Relaxed surfaces of Li2O8TlCa4In (P4mm)

Miller indices refer to the conventional cell with roughly a = 3.4 Å, c = 17.9 Å. A slab's termination, or an adsorbate's site, needn't be the most stable one. Unless it was free, the lattice is the bulk crystal's, which may come from another functional.

A (110) slab (20 Ca, 5 In, 10 Li, 40 O and 5 Tl atoms), relaxed in r2SCAN+rVV10:
80
Lattice="4.7364 0 0 0 18.129 0 0 0 26.8611" pbc="T T F"
Li 0.948 0.168 7.579
O 2.269 1.065 8.455
O 0.11 17.045 8.522
O 2.358 5.45 8.702
Ca 4.732 5.557 8.743
Ca 2.368 7.941 8.684
O 0 7.976 8.687
Ca 0.005 10.307 8.676
O 2.374 10.321 8.695
Ca 2.372 12.722 8.716
O 0.022 12.9 8.727
Tl 2.365 3.088 8.761
O 4.701 3.346 8.884
In 4.679 15.129 8.972
O 2.462 14.871 9.079
Li 3.548 18.079 9.606
Li 1.217 18.037 9.832
O 4.734 0.768 10.959
O 2.37 7.954 11.004
O 0.004 10.332 11.015
Ca 2.372 10.312 11.048
O 2.415 17.225 10.99
Tl 4.735 2.809 11.07
O 2.365 3.269 11.136
Ca 2.367 5.521 11.105
O 4.735 5.648 11.058
Ca 0.001 7.937 11.058
Ca 0.004 12.685 11.087
O 2.375 12.673 11.09
O 0.053 14.93 11.188
In 2.341 15.248 11.168
Li 1.205 18.057 12.216
Li 3.581 18.05 12.198
O 2.392 0.811 13.431
Tl 2.367 2.851 13.431
O 0.003 3.26 13.431
Ca 0 5.52 13.431
O 2.369 5.611 13.431
Ca 2.37 7.928 13.431
O 0.002 7.995 13.431
Ca 0.003 10.31 13.431
O 2.372 10.307 13.431
Ca 2.371 12.676 13.431
O 0.006 12.797 13.431
O 2.399 14.926 13.431
In 4.72 15.174 13.431
O 0.032 17.154 13.431
Li 1.205 18.057 14.645
Li 3.581 18.05 14.663
O 2.365 3.269 15.726
O 0.053 14.93 15.673
In 2.341 15.248 15.693
Tl 4.735 2.809 15.791
Ca 2.367 5.521 15.756
O 4.735 5.648 15.803
Ca 0.001 7.937 15.803
O 0.004 10.332 15.846
Ca 2.372 10.312 15.813
Ca 0.004 12.685 15.774
O 2.375 12.673 15.771
O 4.734 0.768 15.903
O 2.37 7.954 15.857
O 2.415 17.225 15.871
Li 1.217 18.037 17.029
Li 3.548 18.079 17.255
O 2.462 14.871 17.782
In 4.679 15.129 17.889
O 4.701 3.346 17.978
Tl 2.365 3.088 18.1
Ca 4.732 5.557 18.118
Ca 2.372 12.722 18.145
O 0.022 12.9 18.134
O 2.358 5.45 18.159
Ca 2.368 7.941 18.177
O 0 7.976 18.174
Ca 0.005 10.307 18.185
O 2.374 10.321 18.166
O 0.11 17.045 18.339
O 2.269 1.065 18.406
Li 0.948 0.168 19.282

A (110) slab (32 Ca, 8 In, 16 Li, 64 O and 8 Tl atoms), relaxed in r2SCAN+rVV10 with the first 34 atoms held:
128
Lattice="4.7364 0 0 0 18.129 0 0 0 33.9657" pbc="T T F"
Li 1.184 18.056 14.615
Li 3.552 18.056 14.615
O 0 0.852 15.799
Tl 0 2.888 15.799
O 2.368 3.272 15.799
Ca 2.368 5.513 15.799
O 0 5.563 15.799
Ca 0 7.925 15.799
O 2.368 7.98 15.799
Ca 2.368 10.33 15.799
O 0 10.358 15.799
Ca 0 12.741 15.799
O 2.368 12.841 15.799
O 0 14.954 15.799
In 2.368 15.194 15.799
O 2.368 17.167 15.799
Li 1.184 18.056 16.983
Li 3.552 18.056 16.983
O 2.368 0.852 18.167
Tl 2.368 2.888 18.167
O 0 3.272 18.167
Ca 0 5.513 18.167
O 2.368 5.563 18.167
Ca 2.368 7.925 18.167
O 0 7.98 18.167
Ca 0 10.33 18.167
O 2.368 10.358 18.167
Ca 2.368 12.741 18.167
O 0 12.841 18.167
O 2.368 14.954 18.167
In 0 15.194 18.167
O 0 17.167 18.167
Li 1.184 18.056 19.351
Li 3.552 18.056 19.351
Li 0.952 0.161 7.557
O 2.257 1.085 8.432
O 0.1 17.06 8.518
Tl 2.36 3.106 8.747
O 2.354 5.477 8.693
Ca 4.728 5.58 8.728
Ca 2.365 7.965 8.681
O 4.733 8 8.688
Ca 0.001 10.335 8.685
O 2.37 10.341 8.702
Ca 2.368 12.747 8.75
O 0.018 12.925 8.753
O 4.694 3.372 8.868
In 4.675 15.155 9.018
O 2.459 14.893 9.142
Li 3.537 18.109 9.589
Li 1.204 18.081 9.816
O 4.719 0.803 10.941
O 2.366 7.961 11.008
O 0 10.345 11.025
O 2.398 17.289 10.982
Tl 4.731 2.843 11.057
O 2.359 3.285 11.117
Ca 2.364 5.533 11.09
O 4.732 5.663 11.05
Ca 4.734 7.952 11.053
Ca 2.368 10.323 11.053
O 2.37 12.647 11.109
Ca 0 12.711 11.104
O 0.05 14.958 11.225
In 2.334 15.32 11.217
Li 1.183 18.103 12.2
Li 3.567 18.1 12.179
O 2.371 0.853 13.424
Tl 2.366 2.893 13.43
O 4.734 3.274 13.402
Ca 4.735 5.524 13.414
O 2.366 5.578 13.44
Ca 2.367 7.929 13.427
O 4.735 7.99 13.432
Ca 0 10.321 13.43
O 2.368 10.334 13.448
Ca 2.367 12.71 13.418
O 2.382 14.953 13.433
O 0.007 17.174 13.414
O 0 12.837 13.466
In 4.724 15.196 13.49
O 0.003 0.853 20.542
Tl 4.734 2.893 20.536
O 4.735 5.578 20.525
Ca 4.735 7.929 20.538
O 2.367 7.99 20.534
O 0 10.334 20.518
Ca 2.368 10.321 20.535
Ca 4.735 12.71 20.548
O 2.369 12.837 20.5
O 0.014 14.953 20.533
In 2.356 15.196 20.475
O 2.366 3.274 20.564
Ca 2.366 5.524 20.551
O 2.375 17.174 20.552
Li 1.199 18.1 21.786
Li 3.551 18.103 21.766
O 2.418 14.958 22.74
In 4.703 15.32 22.749
O 4.727 3.285 22.849
Tl 2.363 2.843 22.908
Ca 4.732 5.533 22.875
O 2.364 5.663 22.915
Ca 2.366 7.952 22.913
Ca 0 10.323 22.913
O 2.369 10.345 22.94
O 0.002 12.647 22.857
Ca 2.368 12.711 22.862
O 2.351 0.803 23.024
O 4.734 7.961 22.958
O 0.03 17.289 22.984
Li 3.572 18.081 24.15
Li 1.169 18.109 24.377
O 0.091 14.893 24.824
In 2.307 15.155 24.948
O 2.326 3.372 25.097
Tl 4.728 3.106 25.218
Ca 2.359 5.58 25.238
Ca 0 12.747 25.216
O 2.387 12.925 25.213
O 4.722 5.477 25.273
O 2.364 8 25.278
Ca 4.733 7.965 25.285
O 0.002 10.341 25.264
Ca 2.369 10.335 25.281
O 2.469 17.06 25.447
O 4.625 1.085 25.534
Li 3.321 0.161 26.408
